Relaxed structures from a DFT study of these cases:
- an inhibitor layer of methanethiol (bound by MeSH → CH3S* + ½ H2) on bare Mo(110)
- a full inhibitor layer of methanethiol (bound by MeSH → CH3S* + ½ H2) on bare Mo(110)

They can include metastable forms and reference structures, such as a clean host or a free molecule. Learned potentials proposed many of the starting structures, and made any amorphous part.

A slab (C14H42Mo88S14), relaxed in r2SCAN+rVV10 with the first 44 atoms held:
158
Lattice="12.9631 0 0 -6.1003 11.8623 0 0 0 22.5" pbc="T T F"
Mo 6.482 0 6
Mo 9.15 0.539 6
Mo 11.819 1.078 6
Mo 1.525 1.618 6
Mo 4.194 2.157 6
Mo 6.863 2.696 6
Mo 9.532 3.235 6
Mo -0.762 3.774 6
Mo 1.906 4.314 6
Mo 4.575 4.853 6
Mo 7.244 5.392 6
Mo -3.05 5.931 6
Mo -0.381 6.47 6
Mo 2.288 7.01 6
Mo 4.957 7.549 6
Mo 7.625 8.088 6
Mo -2.669 8.627 6
Mo 0 9.166 6
Mo 2.669 9.706 6
Mo 5.338 10.245 6
Mo -4.957 10.784 6
Mo -2.288 11.323 6
Mo 0 0 8.223
Mo 2.669 0.539 8.223
Mo 5.338 1.078 8.223
Mo 8.007 1.618 8.223
Mo 10.676 2.157 8.223
Mo 0.381 2.696 8.223
Mo 3.05 3.235 8.223
Mo 5.719 3.774 8.223
Mo 8.388 4.314 8.223
Mo -1.906 4.853 8.223
Mo 0.763 5.392 8.223
Mo 3.431 5.931 8.223
Mo 6.1 6.47 8.223
Mo 8.769 7.01 8.223
Mo -1.525 7.549 8.223
Mo 1.144 8.088 8.223
Mo 3.813 8.627 8.223
Mo 6.482 9.166 8.223
Mo -3.813 9.706 8.223
Mo -1.144 10.245 8.223
Mo 1.525 10.784 8.223
Mo 4.194 11.323 8.223
Mo 4.2 2.173 10.39
Mo -0.747 3.741 10.439
Mo 1.887 4.326 10.41
Mo -3.016 5.909 10.372
Mo -0.406 6.502 10.444
Mo 2.305 7.009 10.417
Mo 7.614 8.081 10.433
Mo 2.696 9.702 10.392
Mo 5.305 10.292 10.404
Mo 0.361 11.848 10.382
Mo 9.136 0.546 10.453
Mo 1.541 1.615 10.468
Mo 6.847 2.707 10.47
Mo 9.575 3.22 10.452
Mo 4.579 4.86 10.514
Mo 7.269 5.374 10.463
Mo 4.998 7.506 10.451
Mo -2.689 8.633 10.519
Mo -0.01 9.16 10.482
Mo -4.974 10.777 10.509
Mo -2.296 11.3 10.491
Mo 11.825 1.086 10.577
Mo 0.795 5.489 12.447
Mo 3.747 8.589 12.461
Mo 1.427 10.804 12.51
Mo 2.643 0.548 12.558
Mo 8.002 1.627 12.553
Mo 3.157 3.252 12.602
Mo 8.402 4.265 12.59
Mo 8.94 6.823 12.553
Mo 6.265 9.398 12.621
Mo 5.316 1.128 12.663
Mo 10.621 2.132 12.718
Mo -1.898 4.84 12.695
Mo 6.07 6.577 12.68
Mo 1.157 8.159 12.665
Mo -3.921 9.593 12.701
Mo 0.065 0.087 12.756
Mo 5.877 3.837 12.775
Mo 3.41 5.905 12.758
Mo -1.4 7.558 12.78
Mo -1.321 10.273 12.801
Mo 0.538 2.83 12.92
Mo 4.059 11.248 13.005
S 7.578 8.029 14.028
S 1.905 4.478 14.306
S 2.706 9.629 14.309
S 0.063 11.51 14.296
S 4.561 2.552 14.382
S -1.22 3.337 14.406
S -2.671 6.283 14.411
S 9.343 1.082 14.5
S 1.355 1.162 14.52
S 5.789 10.724 14.525
S 7.288 4.569 14.72
S 4.595 6.823 14.689
S -0.096 8.232 14.751
S -2.863 10.43 14.764
H -0.092 5.942 15.506
H 7.287 2.329 15.699
C 7.488 7.782 15.814
H 4.754 4.689 15.902
C 0.291 6.875 15.91
H 3.767 0.977 15.975
H 7.732 6.736 15.974
H 1.375 6.807 15.999
H -2.574 8.324 15.987
C 4.298 1.925 16.082
C 7.321 3.344 16.087
C 1.924 4.168 16.131
H 6.459 7.947 16.105
C 2.711 9.217 16.115
C 0.227 11.434 16.11
C -1.202 3.342 16.226
C 4.794 5.741 16.176
C -2.866 5.935 16.211
H 3.385 8.368 16.228
C -2.547 9.374 16.242
C 1.062 0.642 16.264
C 9.721 0.995 16.299
H 1.622 3.138 16.274
H 9.48 5.045 16.277
H 8.165 8.458 16.322
C 5.744 10.259 16.3
H 0.611 10.449 16.345
H -4.626 11.5 16.347
H 7.012 0.352 16.438
H 10.797 0.973 16.431
H 1.701 8.934 16.391
H 5.186 9.332 16.37
H 0.001 0.635 16.489
H 5.266 1.785 16.547
H 2.92 4.345 16.509
H -0.673 2.459 16.568
H 10.745 3.349 16.602
H -0.674 4.227 16.565
H 1.233 4.845 16.618
H 5.753 5.948 16.646
H -1.564 9.603 16.647
H -0.753 11.562 16.557
H 9.273 0.082 16.683
H 3.718 2.638 16.656
H 6.473 3.543 16.744
H 8.237 3.494 16.661
H -1.893 5.781 16.658
H -3.36 6.765 16.701
H 3.046 10.072 16.694
H 6.76 10.119 16.654
H 9.294 1.848 16.818
H 1.595 1.308 16.943
H 3.991 6.002 16.869
H -0.15 7.099 16.886
H 5.254 11.035 16.881
H -3.305 9.621 16.99

A slab (Mo88), relaxed in r2SCAN+rVV10 with the first 44 atoms held:
88
Lattice="12.9631 0 0 -6.1003 11.8623 0 0 0 22.5" pbc="T T F"
Mo 6.482 0 6
Mo 9.15 0.539 6
Mo 11.819 1.078 6
Mo 1.525 1.618 6
Mo 4.194 2.157 6
Mo 6.863 2.696 6
Mo 9.532 3.235 6
Mo -0.762 3.774 6
Mo 1.906 4.314 6
Mo 4.575 4.853 6
Mo 7.244 5.392 6
Mo -3.05 5.931 6
Mo -0.381 6.47 6
Mo 2.288 7.01 6
Mo 4.957 7.549 6
Mo 7.625 8.088 6
Mo -2.669 8.627 6
Mo 0 9.166 6
Mo 2.669 9.706 6
Mo 5.338 10.245 6
Mo -4.957 10.784 6
Mo -2.288 11.323 6
Mo 0 0 8.223
Mo 2.669 0.539 8.223
Mo 5.338 1.078 8.223
Mo 8.007 1.618 8.223
Mo 10.676 2.157 8.223
Mo 0.381 2.696 8.223
Mo 3.05 3.235 8.223
Mo 5.719 3.774 8.223
Mo 8.388 4.314 8.223
Mo -1.906 4.853 8.223
Mo 0.763 5.392 8.223
Mo 3.431 5.931 8.223
Mo 6.1 6.47 8.223
Mo 8.769 7.01 8.223
Mo -1.525 7.549 8.223
Mo 1.144 8.088 8.223
Mo 3.813 8.627 8.223
Mo 6.482 9.166 8.223
Mo -3.813 9.706 8.223
Mo -1.144 10.245 8.223
Mo 1.525 10.784 8.223
Mo 4.194 11.323 8.223
Mo 6.481 0 10.464
Mo 9.151 0.539 10.463
Mo 11.82 1.078 10.463
Mo 1.525 1.618 10.463
Mo 4.194 2.157 10.462
Mo 6.863 2.696 10.463
Mo 9.532 3.235 10.462
Mo -0.763 3.774 10.463
Mo 1.907 4.314 10.462
Mo 4.575 4.853 10.463
Mo 7.244 5.392 10.462
Mo -3.05 5.931 10.464
Mo -0.381 6.47 10.463
Mo 2.288 7.01 10.462
Mo 4.957 7.549 10.462
Mo 7.626 8.088 10.463
Mo -2.669 8.628 10.462
Mo 0 9.166 10.463
Mo 2.669 9.705 10.463
Mo 5.338 10.245 10.463
Mo -4.957 10.784 10.462
Mo -2.288 11.323 10.463
Mo 2.669 0.539 12.596
Mo 5.337 1.078 12.596
Mo 8.008 1.619 12.596
Mo 10.674 2.156 12.596
Mo 0.381 2.696 12.595
Mo 3.05 3.236 12.595
Mo 5.719 3.775 12.596
Mo 8.389 4.314 12.597
Mo -1.907 4.852 12.596
Mo 0.764 5.393 12.596
Mo 3.43 5.931 12.596
Mo 6.101 6.47 12.596
Mo 8.768 7.009 12.596
Mo -1.524 7.549 12.595
Mo 1.143 8.088 12.596
Mo 3.813 8.627 12.595
Mo 6.482 9.166 12.595
Mo -3.811 9.706 12.596
Mo -1.144 10.244 12.597
Mo 1.525 10.784 12.596
Mo 4.195 11.324 12.597
Mo -6.101 11.861 12.596

A slab (C11H33Mo88S11), relaxed in r2SCAN+rVV10 with the first 44 atoms held:
143
Lattice="12.9631 0 0 -6.1003 11.8623 0 0 0 22.5" pbc="T T F"
Mo 6.482 0 6
Mo 9.15 0.539 6
Mo 11.819 1.078 6
Mo 1.525 1.618 6
Mo 4.194 2.157 6
Mo 6.863 2.696 6
Mo 9.532 3.235 6
Mo -0.762 3.774 6
Mo 1.906 4.314 6
Mo 4.575 4.853 6
Mo 7.244 5.392 6
Mo -3.05 5.931 6
Mo -0.381 6.47 6
Mo 2.288 7.01 6
Mo 4.957 7.549 6
Mo 7.625 8.088 6
Mo -2.669 8.627 6
Mo 0 9.166 6
Mo 2.669 9.706 6
Mo 5.338 10.245 6
Mo -4.957 10.784 6
Mo -2.288 11.323 6
Mo 0 0 8.223
Mo 2.669 0.539 8.223
Mo 5.338 1.078 8.223
Mo 8.007 1.618 8.223
Mo 10.676 2.157 8.223
Mo 0.381 2.696 8.223
Mo 3.05 3.235 8.223
Mo 5.719 3.774 8.223
Mo 8.388 4.314 8.223
Mo -1.906 4.853 8.223
Mo 0.763 5.392 8.223
Mo 3.431 5.931 8.223
Mo 6.1 6.47 8.223
Mo 8.769 7.01 8.223
Mo -1.525 7.549 8.223
Mo 1.144 8.088 8.223
Mo 3.813 8.627 8.223
Mo 6.482 9.166 8.223
Mo -3.813 9.706 8.223
Mo -1.144 10.245 8.223
Mo 1.525 10.784 8.223
Mo 4.194 11.323 8.223
Mo 11.828 1.051 10.419
Mo 4.183 2.161 10.441
Mo 9.521 3.228 10.424
Mo 1.891 4.331 10.411
Mo 4.614 4.846 10.437
Mo 2.326 6.995 10.429
Mo 4.969 7.537 10.439
Mo 7.62 8.084 10.444
Mo -0.004 9.17 10.416
Mo 5.302 10.254 10.416
Mo 6.511 0 10.481
Mo 9.139 0.551 10.507
Mo 1.522 1.616 10.457
Mo 6.855 2.662 10.467
Mo -0.765 3.736 10.457
Mo 7.243 5.423 10.466
Mo -3.009 5.929 10.453
Mo -0.367 6.481 10.498
Mo -2.679 8.584 10.469
Mo 2.664 9.685 10.48
Mo -4.932 10.774 10.453
Mo -2.304 11.359 10.461
Mo 3.009 3.232 12.534
Mo 8.349 4.318 12.515
Mo 6.462 9.187 12.532
Mo -1.234 10.241 12.492
Mo 0.41 2.687 12.6
Mo 5.705 3.834 12.643
Mo -1.888 4.85 12.649
Mo 0.706 5.262 12.619
Mo 3.441 5.978 12.56
Mo 4.197 11.284 12.645
Mo 6.813 11.847 12.557
Mo 10.707 2.144 12.693
Mo -1.465 7.621 12.719
Mo 1.267 8.015 12.69
Mo 3.839 8.688 12.656
Mo -3.853 9.744 12.671
Mo 1.436 10.745 12.698
Mo 2.679 0.473 12.788
Mo 5.352 1.145 12.778
Mo 8.05 1.659 12.75
Mo 6.094 6.441 12.778
Mo 8.845 7 12.775
S 7.282 7.901 14.346
S -0.096 9.123 14.301
S 12.256 1.367 14.443
S 3.758 1.988 14.376
S 9.268 3.078 14.362
S 1.945 6.352 14.363
S 6.948 0.449 14.465
S -2.481 6.328 14.466
S 3.664 10.05 14.74
S 5.417 5.052 14.756
S -4.079 10.965 14.791
H 5.997 10.249 15.468
H -1.759 11.131 15.533
H 7.729 5.137 15.576
H 0.371 3.169 15.707
C 0.133 2.125 15.912
C 6.777 4.79 15.978
C 5.027 10.247 15.963
C -2.68 10.738 15.965
H 1.037 1.534 16.052
C 9.758 2.944 16.135
C 0.349 9.068 16.088
H -2.564 9.67 16.145
C 3.945 2.137 16.192
H 6.838 3.717 16.161
C 2.277 6.256 16.162
C 7.407 7.945 16.17
H 1.384 9.406 16.158
C 7.253 0.659 16.259
H 10.004 1.904 16.342
H 10.637 3.575 16.261
H 2.926 5.393 16.306
C -2.212 6.603 16.266
H 4.378 3.123 16.365
H 0.251 8.043 16.432
H 7.708 8.956 16.444
H 8.253 0.27 16.452
H 7.182 1.712 16.523
H -1.196 6.277 16.486
H 2.795 7.17 16.456
H 8.144 7.215 16.489
H -2.341 7.656 16.509
H 4.884 11.205 16.467
H 4.598 1.351 16.56
H 6.426 7.706 16.577
H -0.324 9.72 16.64
H 2.96 2.068 16.651
H 1.342 6.14 16.71
H 4.958 9.439 16.692
H 6.516 0.077 16.812
H -0.522 2.029 16.779
H 8.942 3.294 16.765
H -2.923 5.992 16.824
H 6.532 5.307 16.908
H -2.917 11.244 16.903
